Relaxed surfaces of ScN6Hf6Sn2 (P-3m1)

Miller indices refer to the conventional cell with roughly a = 3.2 Å, c = 23.4 Å. A slab's termination, or an adsorbate's site, needn't be the most stable one. Unless it was free, the lattice is the bulk crystal's, which may come from another functional.

A (0001) slab (6 Hf, 6 N, 1 Sc and 2 Sn atoms), relaxed in r2SCAN:
15
Lattice="3.1923 0 0 -1.5961 2.7646 0 0 0 35.583" pbc="T T F"
Sn 0 0 7.35
Hf 1.596 0.922 9.905
N 0 1.843 11.22
Hf 0 0 12.508
N 1.596 0.922 13.747
Hf 0 1.843 15.172
N 1.596 0.922 16.493
Sc 0 0 17.792
N 0 1.843 19.09
Hf 1.596 0.922 20.411
N 0 1.843 21.836
Hf 0 0 23.075
N 1.596 0.922 24.363
Hf 0 1.843 25.678
Sn 0 0 28.233
